Relaxed structures from a DFT study of interstitial H at the (103)[010] symmetric tilt grain boundary in C11b WSi2

They can include metastable forms and reference structures, such as a clean host or a free molecule. Learned potentials proposed many of the starting structures, and made any amorphous part.

A periodic cell (HSi140W70), relaxed in r2SCAN with the first 15 atoms held:
211
Lattice="8.029 -6.1993 0 8.029 6.1993 0 0 0 28.3494" pbc="T T T"
Si 8.029 -5.702 0
W 6.423 -3.681 0
W 9.635 -3.681 0
Si 4.817 -1.635 0
Si 8.029 -1.635 0
Si 11.241 -1.635 0
Si 3.212 0.497 0
Si 6.423 0.497 0
Si 9.635 0.497 0
Si 12.846 0.497 0
W 4.817 2.518 0
W 8.029 2.518 0
W 11.241 2.518 0
Si 6.423 4.564 0
Si 9.635 4.564 0
Si 8.044 -4.107 2.026
Si 3.227 -2.024 2.023
Si 6.439 -2.024 2.023
Si 9.651 -2.024 2.023
Si 12.862 -2.024 2.023
W 1.633 0.031 2.041
W 4.844 0.031 2.041
W 8.056 0.031 2.041
W 11.268 0.031 2.041
W 14.479 0.031 2.041
Si 3.226 2.092 2.026
Si 6.438 2.092 2.026
Si 9.65 2.092 2.026
Si 12.861 2.092 2.026
Si 8.045 4.175 2.023
W 4.833 -2.453 4.048
W 8.045 -2.453 4.048
W 11.256 -2.453 4.048
Si 3.227 -0.396 4.044
Si 6.439 -0.396 4.044
Si 9.651 -0.396 4.043
Si 12.863 -0.397 4.044
W 6.439 3.746 4.049
W 9.651 3.746 4.049
Si 8.045 5.803 4.045
Si 6.44 -4.512 4.058
Si 9.651 -4.512 4.058
Si 4.834 1.687 4.058
Si 8.046 1.687 4.058
Si 11.258 1.688 4.058
W 8.045 -4.947 6.071
Si 6.44 -2.885 6.056
Si 9.651 -2.886 6.057
Si 1.622 -0.806 6.078
Si 4.833 -0.806 6.075
Si 8.045 -0.806 6.075
Si 11.258 -0.806 6.076
Si 14.469 -0.806 6.078
W 3.227 1.253 6.07
W 6.439 1.253 6.07
W 9.651 1.253 6.071
W 12.863 1.253 6.069
Si 4.833 3.314 6.058
Si 8.045 3.314 6.058
Si 11.257 3.314 6.058
Si 4.839 -3.297 8.094
Si 8.044 -3.303 8.099
Si 11.256 -3.301 8.101
W 3.228 -1.239 8.089
W 6.438 -1.239 8.083
W 9.653 -1.239 8.086
W 12.863 -1.239 8.089
Si 1.621 0.82 8.083
Si 4.831 0.821 8.079
Si 8.044 0.82 8.078
Si 11.259 0.82 8.076
Si 14.468 0.819 8.082
Si 6.437 2.9 8.1
Si 9.652 2.9 8.099
W 8.045 4.96 8.091
Si 8.041 -5.791 10.12
W 6.438 -3.735 10.115
W 9.648 -3.731 10.117
Si 4.835 -1.673 10.099
Si 8.042 -1.681 10.088
Si 11.255 -1.675 10.1
Si 3.225 0.411 10.116
Si 6.43 0.411 10.101
Si 9.652 0.407 10.101
Si 12.863 0.408 10.115
W 4.832 2.465 10.114
W 8.044 2.468 10.116
W 11.264 2.47 10.104
Si 6.437 4.527 10.104
Si 9.649 4.531 10.101
Si 8.039 -4.162 12.145
Si 3.239 -2.063 12.14
Si 6.437 -2.08 12.14
Si 9.653 -2.086 12.146
Si 12.856 -2.077 12.142
W 1.626 -0.016 12.123
W 4.844 -0.016 12.122
W 8.047 -0.023 12.08
W 11.253 -0.021 12.116
W 14.47 -0.018 12.123
Si 3.226 2.033 12.144
Si 6.427 2.041 12.137
Si 12.861 2.035 12.144
Si 9.697 2.099 12.074
Si 8.038 4.122 12.146
H 8.909 0.8 13.33
Si 6.422 -4.558 14.176
Si 9.636 -4.561 14.177
W 4.818 -2.504 14.173
W 8.035 -2.495 14.17
W 11.249 -2.513 14.181
Si 3.209 -0.481 14.179
Si 6.418 -0.473 14.172
Si 9.702 -0.54 14.24
Si 12.84 -0.47 14.178
Si 4.819 1.627 14.18
Si 11.232 1.633 14.174
W 6.413 3.701 14.18
W 9.633 3.689 14.171
Si 8.03 5.72 14.176
Si 7.94 1.723 14.317
Si 8.016 -4.162 16.204
Si 3.201 -2.079 16.208
Si 6.411 -2.074 16.206
Si 9.623 -2.088 16.231
Si 12.833 -2.073 16.217
W 1.585 -0.019 16.227
W 4.794 -0.018 16.235
W 8.007 -0.007 16.232
W 11.231 -0.019 16.25
W 14.435 -0.017 16.227
Si 3.198 2.033 16.211
Si 9.638 2.034 16.217
Si 12.836 2.037 16.207
Si 8.02 4.126 16.217
Si 6.372 2.047 16.255
Si 8.017 -5.789 18.233
W 6.412 -3.731 18.234
W 9.622 -3.733 18.236
Si 4.802 -1.676 18.247
Si 3.197 0.407 18.236
Si 6.409 0.405 18.241
Si 9.622 0.408 18.241
Si 12.839 0.411 18.24
W 4.8 2.468 18.244
W 8.015 2.466 18.24
W 11.228 2.466 18.238
Si 9.623 4.525 18.248
Si 8.014 -1.674 18.252
Si 11.23 -1.673 18.256
Si 6.41 4.528 18.252
Si 4.804 -3.3 20.249
Si 8.015 -3.301 20.249
Si 9.621 2.899 20.25
Si 11.223 -3.299 20.254
W 3.198 -1.24 20.262
W 6.408 -1.239 20.261
W 9.62 -1.24 20.264
W 12.834 -1.239 20.264
Si 1.591 0.819 20.269
Si 4.801 0.819 20.271
Si 8.015 0.82 20.271
Si 11.227 0.82 20.27
Si 14.439 0.821 20.269
Si 6.41 2.899 20.251
W 8.016 4.961 20.261
W 8.014 -4.946 22.279
Si 6.408 -2.885 22.292
Si 9.619 -2.885 22.293
Si 1.591 -0.806 22.272
Si 4.802 -0.806 22.273
Si 8.013 -0.806 22.273
Si 11.226 -0.805 22.273
Si 14.438 -0.806 22.273
W 3.196 1.253 22.28
W 6.408 1.253 22.28
W 9.62 1.253 22.28
W 12.832 1.253 22.279
Si 4.803 3.314 22.293
Si 8.014 3.314 22.291
Si 11.226 3.314 22.291
Si 6.408 -4.512 24.291
Si 9.619 -4.512 24.292
W 4.803 -2.453 24.302
W 8.014 -2.453 24.302
W 11.226 -2.453 24.302
Si 3.197 -0.396 24.305
Si 6.408 -0.396 24.305
Si 9.62 -0.396 24.305
Si 12.832 -0.396 24.305
Si 4.802 1.687 24.292
Si 8.014 1.687 24.291
Si 11.226 1.687 24.291
W 6.409 3.747 24.302
W 9.62 3.747 24.301
Si 8.014 5.803 24.305
Si 8.015 -4.107 26.323
Si 3.197 -2.024 26.326
Si 6.408 -2.024 26.326
Si 9.62 -2.024 26.326
Si 12.832 -2.024 26.326
W 1.578 0.031 26.309
W 4.79 0.031 26.309
W 8.001 0.031 26.309
W 11.213 0.031 26.309
W 14.425 0.031 26.309
Si 3.197 2.092 26.323
Si 6.409 2.092 26.323
Si 9.621 2.092 26.323
Si 12.832 2.092 26.323
Si 8.014 4.175 26.326

A periodic cell (HSi140W70), relaxed in r2SCAN with the first 15 atoms held:
211
Lattice="8.029 -6.1993 0 8.029 6.1993 0 0 0 28.3494" pbc="T T T"
Si 8.029 -5.702 0
W 6.423 -3.681 0
W 9.635 -3.681 0
Si 4.817 -1.635 0
Si 8.029 -1.635 0
Si 11.241 -1.635 0
Si 3.212 0.497 0
Si 6.423 0.497 0
Si 9.635 0.497 0
Si 12.846 0.497 0
W 4.817 2.518 0
W 8.029 2.518 0
W 11.241 2.518 0
Si 6.423 4.564 0
Si 9.635 4.564 0
Si 8.029 -4.106 2.026
Si 3.212 -2.023 2.024
Si 6.423 -2.023 2.023
Si 9.635 -2.023 2.023
Si 12.846 -2.023 2.023
W 1.605 0.032 2.044
W 4.816 0.032 2.043
W 8.028 0.032 2.043
W 11.24 0.032 2.043
W 14.452 0.032 2.043
Si 3.211 2.094 2.026
Si 6.423 2.093 2.026
Si 9.635 2.094 2.026
Si 12.847 2.093 2.026
Si 8.029 4.177 2.023
Si 3.211 -0.394 4.046
Si 6.423 -0.395 4.045
Si 9.635 -0.394 4.045
Si 12.847 -0.395 4.045
Si 8.029 5.805 4.046
Si 6.425 -4.51 4.058
Si 9.635 -4.51 4.06
W 4.817 -2.451 4.051
W 8.029 -2.451 4.051
W 11.24 -2.451 4.051
Si 4.815 1.689 4.058
Si 8.029 1.689 4.059
Si 11.241 1.689 4.059
W 6.423 3.748 4.051
W 9.635 3.748 4.051
W 8.029 -4.944 6.076
Si 6.423 -2.883 6.059
Si 9.634 -2.883 6.06
Si 1.605 -0.804 6.08
Si 4.815 -0.803 6.078
Si 8.03 -0.806 6.077
Si 11.239 -0.806 6.077
Si 14.454 -0.803 6.078
W 3.21 1.255 6.076
W 6.42 1.255 6.072
W 9.634 1.255 6.073
W 12.848 1.255 6.072
Si 4.817 3.316 6.059
Si 8.027 3.317 6.058
Si 11.241 3.317 6.058
Si 4.818 -3.296 8.103
Si 8.03 -3.3 8.105
Si 11.238 -3.3 8.105
W 3.211 -1.238 8.095
W 6.421 -1.237 8.091
W 9.634 -1.231 8.096
W 12.848 -1.237 8.091
Si 1.605 0.82 8.087
Si 4.814 0.821 8.084
Si 8.007 0.826 8.066
Si 11.261 0.826 8.066
Si 14.454 0.821 8.084
Si 6.422 2.903 8.103
Si 9.634 2.908 8.098
W 8.028 4.961 8.095
Si 9.634 0.491 10.007
Si 8.029 -5.791 10.122
W 6.42 -3.734 10.119
W 9.634 -3.73 10.13
Si 4.818 -1.67 10.106
Si 8.003 -1.684 10.094
Si 11.265 -1.684 10.094
Si 3.21 0.408 10.122
Si 6.419 0.409 10.117
Si 12.849 0.409 10.117
W 4.819 2.465 10.119
W 8.027 2.467 10.118
W 11.241 2.467 10.118
Si 6.421 4.53 10.106
Si 9.634 4.528 10.11
H 9.634 -0.607 11.444
Si 6.419 -2.083 12.15
Si 12.849 -2.083 12.15
W 1.605 -0.019 12.13
W 4.823 -0.021 12.126
W 8.018 -0.013 12.122
W 11.25 -0.013 12.122
W 14.445 -0.021 12.126
Si 6.422 2.039 12.149
Si 12.845 2.039 12.149
Si 8.003 -4.185 12.152
Si 9.634 -2.218 12.214
Si 3.214 -2.076 12.15
Si 3.236 2.015 12.152
Si 9.634 2.054 12.155
Si 8.025 4.123 12.15
Si 6.418 -4.561 14.184
Si 9.634 -4.569 14.186
W 4.819 -2.506 14.179
W 8.028 -2.505 14.177
W 11.241 -2.505 14.177
Si 3.212 -0.484 14.181
Si 6.421 -0.479 14.185
Si 9.634 -0.476 14.204
Si 12.847 -0.479 14.185
Si 4.822 1.638 14.184
Si 8.026 1.639 14.185
Si 11.243 1.639 14.185
W 6.421 3.693 14.179
W 9.634 3.691 14.177
Si 8.028 5.716 14.182
Si 8.029 -4.164 16.211
Si 3.211 -2.08 16.211
Si 6.418 -2.077 16.216
Si 9.635 -2.08 16.217
Si 12.851 -2.077 16.216
W 1.607 -0.019 16.23
W 4.816 -0.018 16.229
W 8.028 -0.02 16.232
W 11.243 -0.02 16.232
W 14.455 -0.018 16.229
Si 3.211 2.036 16.211
Si 6.423 2.035 16.211
Si 9.634 2.035 16.211
Si 12.846 2.035 16.211
Si 8.03 4.119 16.211
Si 8.029 -5.792 18.233
W 6.424 -3.734 18.235
W 9.635 -3.734 18.234
Si 4.816 -1.676 18.247
Si 8.028 -1.676 18.248
Si 11.241 -1.676 18.248
Si 3.211 0.407 18.233
Si 6.421 0.408 18.235
Si 9.635 0.407 18.236
Si 12.848 0.408 18.235
W 4.817 2.465 18.235
W 8.029 2.464 18.235
W 11.241 2.464 18.235
Si 6.424 4.524 18.247
Si 9.635 4.523 18.246
Si 4.817 -3.302 20.247
Si 8.029 -3.302 20.247
Si 11.241 -3.302 20.247
Si 6.423 2.898 20.247
Si 9.635 2.897 20.247
W 3.212 -1.241 20.259
W 6.423 -1.241 20.259
W 9.635 -1.241 20.26
W 12.847 -1.241 20.259
Si 1.606 0.818 20.267
Si 4.817 0.818 20.267
Si 8.029 0.818 20.267
Si 11.241 0.818 20.267
Si 14.453 0.818 20.267
W 8.029 4.959 20.259
W 8.029 -4.947 22.277
Si 6.423 -2.886 22.29
Si 9.635 -2.886 22.29
Si 1.606 -0.807 22.27
Si 4.817 -0.807 22.27
Si 8.029 -0.807 22.27
Si 11.241 -0.807 22.27
Si 14.452 -0.807 22.27
W 3.212 1.252 22.277
W 6.423 1.252 22.277
W 9.635 1.252 22.277
W 12.846 1.252 22.277
Si 4.817 3.313 22.29
Si 8.029 3.313 22.289
Si 11.241 3.313 22.289
Si 6.424 -4.513 24.29
Si 9.635 -4.513 24.29
W 4.817 -2.453 24.3
W 8.029 -2.453 24.3
W 11.241 -2.453 24.3
Si 3.212 -0.397 24.303
Si 6.423 -0.397 24.303
Si 9.635 -0.397 24.303
Si 12.847 -0.397 24.303
Si 4.818 1.687 24.29
Si 8.029 1.687 24.29
Si 11.241 1.687 24.29
W 6.423 3.746 24.3
W 9.635 3.746 24.3
Si 8.029 5.802 24.303
Si 8.029 -4.108 26.322
Si 3.212 -2.024 26.325
Si 6.424 -2.024 26.325
Si 9.635 -2.024 26.325
Si 12.847 -2.024 26.325
W 1.605 0.03 26.308
W 4.817 0.03 26.308
W 8.029 0.031 26.308
W 11.24 0.031 26.308
W 14.452 0.031 26.308
Si 3.212 2.092 26.322
Si 6.423 2.092 26.322
Si 9.635 2.092 26.322
Si 12.847 2.092 26.322
Si 8.029 4.175 26.325

A periodic cell (HSi140W70), relaxed in r2SCAN with the first 15 atoms held:
211
Lattice="8.029 -6.1993 0 8.029 6.1993 0 0 0 28.3494" pbc="T T T"
Si 8.029 -5.702 0
W 6.423 -3.681 0
W 9.635 -3.681 0
Si 4.817 -1.635 0
Si 8.029 -1.635 0
Si 11.241 -1.635 0
Si 3.212 0.497 0
Si 6.423 0.497 0
Si 9.635 0.497 0
Si 12.846 0.497 0
W 4.817 2.518 0
W 8.029 2.518 0
W 11.241 2.518 0
Si 6.423 4.564 0
Si 9.635 4.564 0
Si 8.029 -4.107 2.026
Si 3.212 -2.024 2.023
Si 6.423 -2.024 2.022
Si 9.635 -2.024 2.023
Si 12.846 -2.024 2.023
W 1.605 0.031 2.039
W 4.817 0.031 2.039
W 8.028 0.031 2.039
W 11.24 0.031 2.04
W 14.451 0.031 2.039
Si 3.211 2.093 2.026
Si 6.423 2.093 2.026
Si 9.635 2.093 2.026
Si 12.846 2.093 2.026
Si 8.029 4.175 2.022
W 4.817 -2.452 4.046
W 8.029 -2.452 4.047
W 11.24 -2.452 4.047
Si 3.211 -0.396 4.043
Si 6.423 -0.396 4.043
Si 9.635 -0.396 4.044
Si 12.846 -0.396 4.044
W 6.423 3.747 4.047
W 9.635 3.747 4.046
Si 8.028 5.803 4.043
Si 6.423 -4.512 4.057
Si 9.634 -4.512 4.056
Si 4.818 1.688 4.056
Si 8.03 1.687 4.057
Si 11.241 1.687 4.057
W 8.027 -4.946 6.067
Si 6.422 -2.885 6.056
Si 9.634 -2.884 6.056
Si 1.605 -0.806 6.075
Si 4.817 -0.806 6.075
Si 8.029 -0.805 6.075
Si 11.24 -0.805 6.076
Si 14.451 -0.805 6.076
W 3.211 1.253 6.067
W 6.424 1.254 6.067
W 9.635 1.254 6.069
W 12.845 1.254 6.069
Si 4.817 3.315 6.056
Si 8.03 3.315 6.056
Si 11.24 3.315 6.056
Si 4.816 -3.299 8.1
Si 8.025 -3.298 8.094
Si 11.24 -3.298 8.092
W 3.211 -1.239 8.084
W 6.424 -1.238 8.085
W 9.635 -1.237 8.086
W 12.845 -1.237 8.086
Si 1.603 0.821 8.074
Si 4.819 0.821 8.074
Si 8.03 0.821 8.079
Si 11.24 0.822 8.082
Si 14.45 0.821 8.08
Si 6.427 2.901 8.094
Si 9.636 2.9 8.1
W 8.028 4.961 8.085
Si 8.026 -5.792 10.107
W 6.42 -3.731 10.111
W 9.629 -3.73 10.098
Si 4.818 -1.673 10.1
Si 8.027 -1.672 10.098
Si 11.24 -1.67 10.098
Si 3.211 0.401 10.097
Si 6.425 0.407 10.107
Si 9.636 0.41 10.118
Si 12.844 0.41 10.117
W 4.822 2.47 10.098
W 8.031 2.468 10.111
W 11.24 2.467 10.118
Si 6.423 4.527 10.098
Si 9.633 4.526 10.1
Si 8.02 -4.157 12.121
Si 3.211 -2.065 12.144
Si 6.42 -2.074 12.139
Si 9.628 -2.08 12.137
Si 12.852 -2.08 12.137
W 1.599 -0.005 12.105
W 4.823 -0.005 12.104
W 8.032 -0.018 12.117
W 11.24 -0.023 12.129
W 14.447 -0.017 12.117
Si 3.211 2.045 12.052
Si 6.43 2.042 12.121
Si 9.635 2.04 12.145
Si 12.844 2.04 12.145
Si 8.031 4.125 12.139
Si 6.423 -4.563 14.175
Si 9.507 -4.635 14.176
W 4.817 -2.495 14.175
W 8.032 -2.514 14.175
W 11.24 -2.506 14.175
Si 3.21 -0.453 14.175
Si 6.441 -0.493 14.175
Si 9.623 -0.48 14.175
Si 12.857 -0.48 14.175
Si 4.941 1.567 14.175
Si 8.027 1.636 14.175
Si 11.24 1.648 14.175
H 3.206 1.96 14.167
W 6.419 3.686 14.175
W 9.634 3.705 14.175
Si 8.008 5.706 14.175
Si 8.02 -4.157 16.23
Si 3.211 -2.065 16.207
Si 6.42 -2.074 16.211
Si 9.629 -2.08 16.213
Si 12.852 -2.08 16.213
W 1.599 -0.005 16.246
W 4.824 -0.005 16.245
W 8.033 -0.018 16.233
W 11.241 -0.023 16.222
W 14.448 -0.017 16.233
Si 6.431 2.042 16.23
Si 9.635 2.04 16.205
Si 12.845 2.04 16.205
Si 8.031 4.125 16.212
Si 3.211 2.044 16.297
Si 8.026 -5.792 18.243
W 6.421 -3.731 18.239
Si 4.818 -1.673 18.25
Si 6.425 0.407 18.243
Si 9.636 0.409 18.232
Si 12.844 0.41 18.233
W 8.031 2.468 18.239
W 11.24 2.467 18.232
W 9.63 -3.73 18.252
Si 8.028 -1.672 18.251
Si 11.24 -1.67 18.252
Si 3.211 0.401 18.253
W 4.822 2.469 18.252
Si 6.423 4.527 18.251
Si 9.633 4.525 18.25
Si 4.816 -3.299 20.25
Si 8.025 -3.298 20.256
Si 11.24 -3.298 20.257
W 3.212 -1.239 20.265
W 6.424 -1.238 20.265
W 9.635 -1.237 20.264
W 12.846 -1.237 20.264
Si 1.603 0.821 20.276
Si 4.819 0.821 20.276
Si 8.03 0.82 20.27
Si 11.24 0.821 20.268
Si 14.45 0.821 20.27
Si 6.427 2.901 20.256
Si 9.636 2.9 20.25
W 8.028 4.961 20.265
W 8.027 -4.946 22.283
Si 6.422 -2.884 22.294
Si 9.634 -2.884 22.294
Si 1.605 -0.806 22.275
Si 4.818 -0.806 22.275
Si 8.029 -0.805 22.274
Si 11.24 -0.805 22.273
Si 14.452 -0.805 22.274
W 3.211 1.253 22.283
W 6.424 1.254 22.283
W 9.635 1.254 22.281
W 12.845 1.254 22.281
Si 4.818 3.315 22.294
Si 8.03 3.315 22.294
Si 11.24 3.315 22.294
Si 6.423 -4.512 24.293
Si 9.634 -4.511 24.293
W 4.817 -2.452 24.303
W 8.029 -2.452 24.303
W 11.24 -2.452 24.303
Si 3.212 -0.396 24.307
Si 6.424 -0.396 24.307
Si 9.635 -0.396 24.306
Si 12.846 -0.396 24.306
Si 4.818 1.688 24.293
Si 8.03 1.688 24.293
Si 11.241 1.688 24.293
W 6.423 3.747 24.303
W 9.635 3.747 24.304
Si 8.029 5.803 24.307
Si 8.029 -4.107 26.324
Si 3.212 -2.024 26.327
Si 6.424 -2.024 26.327
Si 9.635 -2.024 26.327
Si 12.847 -2.024 26.327
W 1.605 0.031 26.311
W 4.817 0.031 26.31
W 8.029 0.031 26.31
W 11.24 0.031 26.31
W 14.451 0.031 26.31
Si 3.212 2.093 26.324
Si 6.423 2.093 26.324
Si 9.635 2.093 26.324
Si 12.847 2.093 26.324
Si 8.029 4.176 26.327

A periodic cell (HSi140W70), relaxed in r2SCAN with the first 15 atoms held:
211
Lattice="8.029 -6.1993 0 8.029 6.1993 0 0 0 28.3494" pbc="T T T"
Si 8.029 -5.702 0
W 6.423 -3.681 0
W 9.635 -3.681 0
Si 4.817 -1.635 0
Si 8.029 -1.635 0
Si 11.241 -1.635 0
Si 3.212 0.497 0
Si 6.423 0.497 0
Si 9.635 0.497 0
Si 12.846 0.497 0
W 4.817 2.518 0
W 8.029 2.518 0
W 11.241 2.518 0
Si 6.423 4.564 0
Si 9.635 4.564 0
Si 8.038 -4.107 2.026
Si 3.222 -2.024 2.023
Si 6.433 -2.024 2.023
Si 9.645 -2.024 2.023
Si 12.856 -2.024 2.023
W 1.623 0.031 2.04
W 4.834 0.031 2.041
W 8.046 0.031 2.041
W 11.257 0.031 2.041
W 14.469 0.031 2.04
Si 3.221 2.092 2.026
Si 6.432 2.092 2.026
Si 9.644 2.092 2.026
Si 12.856 2.092 2.026
Si 8.039 4.175 2.023
W 4.827 -2.452 4.048
W 8.038 -2.453 4.049
W 11.25 -2.453 4.049
Si 3.222 -0.396 4.044
Si 6.433 -0.397 4.044
Si 9.644 -0.397 4.045
Si 12.855 -0.396 4.044
W 6.432 3.747 4.048
W 9.644 3.747 4.048
Si 8.038 5.803 4.043
Si 6.433 -4.512 4.058
Si 9.645 -4.512 4.058
Si 4.828 1.687 4.058
Si 8.04 1.687 4.058
Si 11.25 1.687 4.058
W 8.038 -4.946 6.07
Si 6.432 -2.885 6.058
Si 9.644 -2.885 6.058
Si 1.615 -0.806 6.075
Si 4.828 -0.806 6.076
Si 8.039 -0.806 6.078
Si 11.25 -0.806 6.078
Si 14.46 -0.806 6.075
W 3.22 1.253 6.071
W 6.433 1.253 6.069
W 9.644 1.252 6.071
W 12.854 1.253 6.07
Si 4.827 3.314 6.058
Si 8.04 3.314 6.056
Si 11.25 3.313 6.057
Si 4.826 -3.301 8.101
Si 8.036 -3.299 8.1
Si 11.251 -3.299 8.098
W 3.223 -1.238 8.086
W 6.432 -1.239 8.088
W 9.643 -1.24 8.091
W 12.855 -1.238 8.089
Si 1.614 0.82 8.078
Si 4.829 0.82 8.077
Si 8.038 0.819 8.082
Si 11.249 0.82 8.083
Si 14.459 0.821 8.079
Si 6.439 2.902 8.094
Si 9.643 2.897 8.099
W 8.036 4.961 8.083
Si 8.03 -5.788 10.101
W 6.432 -3.734 10.114
W 9.644 -3.732 10.116
Si 4.825 -1.675 10.099
Si 8.036 -1.673 10.104
Si 11.248 -1.668 10.1
Si 3.222 0.407 10.101
Si 6.433 0.409 10.115
Si 9.641 0.409 10.119
Si 12.854 0.411 10.116
W 4.834 2.471 10.104
W 8.037 2.464 10.115
W 11.248 2.469 10.117
Si 6.435 4.526 10.099
Si 9.641 4.518 10.088
Si 8.027 -4.158 12.137
Si 3.224 -2.086 12.146
Si 6.427 -2.077 12.142
Si 9.638 -2.077 12.146
Si 12.868 -2.062 12.14
W 1.615 -0.023 12.079
W 4.821 -0.02 12.117
W 8.038 -0.018 12.123
W 11.252 -0.016 12.123
W 14.47 -0.015 12.123
Si 6.432 2.036 12.144
Si 9.639 2.038 12.145
Si 12.854 2.034 12.144
Si 3.269 2.101 12.074
Si 8.037 4.12 12.14
H 2.481 0.804 13.324
Si 6.424 -4.572 14.179
W 4.825 -2.513 14.181
W 8.017 -2.499 14.18
W 11.237 -2.509 14.171
Si 3.277 -0.538 14.24
Si 6.416 -0.47 14.178
Si 9.634 -0.478 14.176
Si 12.842 -0.48 14.179
Si 4.807 1.633 14.173
Si 8.026 1.642 14.175
Si 11.24 1.639 14.176
W 6.422 3.696 14.173
W 9.639 3.704 14.17
Si 8.022 5.727 14.171
Si 9.546 -4.476 14.316
Si 3.203 -2.088 16.23
Si 6.413 -2.072 16.216
Si 9.629 -2.072 16.216
Si 12.838 -2.079 16.207
W 1.588 -0.006 16.231
W 4.813 -0.018 16.25
W 8.017 -0.017 16.227
W 11.226 -0.018 16.227
W 14.434 -0.018 16.236
Si 3.218 2.035 16.217
Si 6.415 2.037 16.207
Si 9.625 2.037 16.204
Si 12.836 2.033 16.211
Si 8.019 4.125 16.205
Si 7.98 -4.152 16.255
Si 8.018 -5.794 18.241
W 6.409 -3.731 18.244
W 9.625 -3.733 18.24
Si 11.232 -1.674 18.248
Si 3.203 0.408 18.241
Si 6.419 0.411 18.24
Si 9.626 0.411 18.233
Si 12.835 0.407 18.235
W 4.808 2.466 18.238
W 8.021 2.469 18.234
W 11.231 2.467 18.236
Si 6.412 4.524 18.246
Si 4.81 -1.672 18.255
Si 8.019 -1.671 18.251
Si 9.624 4.526 18.252
Si 11.231 -3.3 20.25
Si 6.414 2.9 20.248
Si 9.625 2.899 20.249
Si 4.804 -3.299 20.254
Si 8.02 -3.3 20.251
W 3.201 -1.239 20.264
W 6.415 -1.238 20.264
W 9.626 -1.238 20.261
W 12.836 -1.239 20.262
Si 1.596 0.821 20.271
Si 4.808 0.82 20.27
Si 8.021 0.821 20.269
Si 11.231 0.82 20.269
Si 14.44 0.82 20.271
W 8.019 4.961 20.261
W 8.019 -4.946 22.28
Si 6.413 -2.885 22.293
Si 9.625 -2.885 22.292
Si 1.595 -0.806 22.273
Si 4.808 -0.805 22.273
Si 8.02 -0.805 22.273
Si 11.231 -0.806 22.272
Si 14.442 -0.806 22.273
W 3.202 1.253 22.28
W 6.414 1.254 22.279
W 9.625 1.254 22.279
W 12.836 1.253 22.28
Si 4.808 3.314 22.291
Si 8.019 3.315 22.292
Si 11.23 3.315 22.293
Si 6.413 -4.512 24.292
Si 9.625 -4.512 24.291
W 4.808 -2.452 24.302
W 8.019 -2.452 24.301
W 11.231 -2.452 24.301
Si 3.202 -0.396 24.305
Si 6.414 -0.396 24.305
Si 9.625 -0.396 24.305
Si 12.837 -0.396 24.305
Si 4.808 1.688 24.291
Si 8.019 1.688 24.291
Si 11.23 1.688 24.292
W 6.413 3.747 24.302
W 9.625 3.747 24.302
Si 8.019 5.803 24.305
Si 8.02 -4.107 26.323
Si 3.202 -2.024 26.326
Si 6.414 -2.024 26.326
Si 9.625 -2.024 26.326
Si 12.837 -2.024 26.326
W 1.588 0.031 26.309
W 4.8 0.031 26.309
W 8.011 0.031 26.309
W 11.223 0.031 26.309
W 14.434 0.031 26.309
Si 3.203 2.093 26.323
Si 6.414 2.093 26.323
Si 9.626 2.093 26.323
Si 12.838 2.093 26.323
Si 8.019 4.176 26.326
